Relaxed surfaces of NpCu2Si2 (I4/mmm)

Miller indices refer to the conventional cell with roughly a = 4.0 Å, c = 9.9 Å. A slab's termination, or an adsorbate's site, needn't be the most stable one. Unless it was free, the lattice is the bulk crystal's, which may come from another functional.

A (101) slab (4 Cu, 2 Np and 4 Si atoms, net moment 0.6 μB), relaxed in RPBE with the first 5 atoms held:
10
Lattice="4.0116 0 0 -2.0058 5.4257 0 0 0 21.8729" pbc="T T F"
Np 0 1.393 6.559
Cu 0 4.569 7.42
Si 2.006 3.359 7.618
Si 2.006 1.176 8.714
Cu 2.006 5.359 9.219
Np 0 3.026 10.126
Cu 2.006 0.64 11.136
Si 2.006 4.823 11.557
Si 2.006 2.675 12.461
Cu 0 1.493 12.675

A (101) slab with H added as an adsorbate (8 Cu, 1 H, 4 Np and 8 Si atoms, net moment 0.5 μB), relaxed in RPBE with the first 10 atoms held:
21
Lattice="2.0058 5.4257 0 -8.0232 0 0 0 0 21.8729" pbc="T T F"
Cu -4.012 1.507 6.687
Cu 0 1.507 6.687
Si -6.017 2.696 6.913
Si -2.006 2.696 6.913
Si -6.017 4.85 7.822
Si -2.006 4.85 7.822
Cu -6.017 0.694 8.285
Cu -2.006 0.694 8.285
Np -4.012 3.026 9.219
Np 0 3.026 9.219
Cu -6.001 5.352 10.207
Cu -2.019 5.382 10.189
Si -2.003 1.257 10.617
Si -6.017 1.254 10.687
Si -2.024 3.423 11.714
Si -5.998 3.383 11.844
Cu 0.01 4.58 11.844
Cu -4.017 4.633 11.952
Np -3.895 1.449 12.862
Np -0.113 1.441 12.854
H -2.002 1.025 14.033

A (101) slab with CO added as an adsorbate (1 C, 8 Cu, 4 Np, 1 O and 8 Si atoms, net moment 0.4 μB), relaxed in RPBE with the first 10 atoms held:
22
Lattice="2.0058 5.4257 0 -8.0232 0 0 0 0 21.8729" pbc="T T F"
Cu -4.012 1.507 6.687
Cu 0 1.507 6.687
Si -6.017 2.696 6.913
Si -2.006 2.696 6.913
Si -6.017 4.85 7.822
Si -2.006 4.85 7.822
Cu -6.017 0.694 8.285
Cu -2.006 0.694 8.285
Np -4.012 3.026 9.219
Np 0 3.026 9.219
Cu -6.019 5.342 10.19
Cu -2.003 5.358 10.193
Si -2.005 1.234 10.607
Si -6.017 1.242 10.667
Si -1.992 3.386 11.694
Si -6.023 3.395 11.752
Cu -4.002 4.611 11.901
Cu 0.007 4.624 12.05
Np -0.102 1.363 12.852
Np -3.944 1.463 12.865
C -1.922 0.622 13.957
O -2.95 0.526 14.721
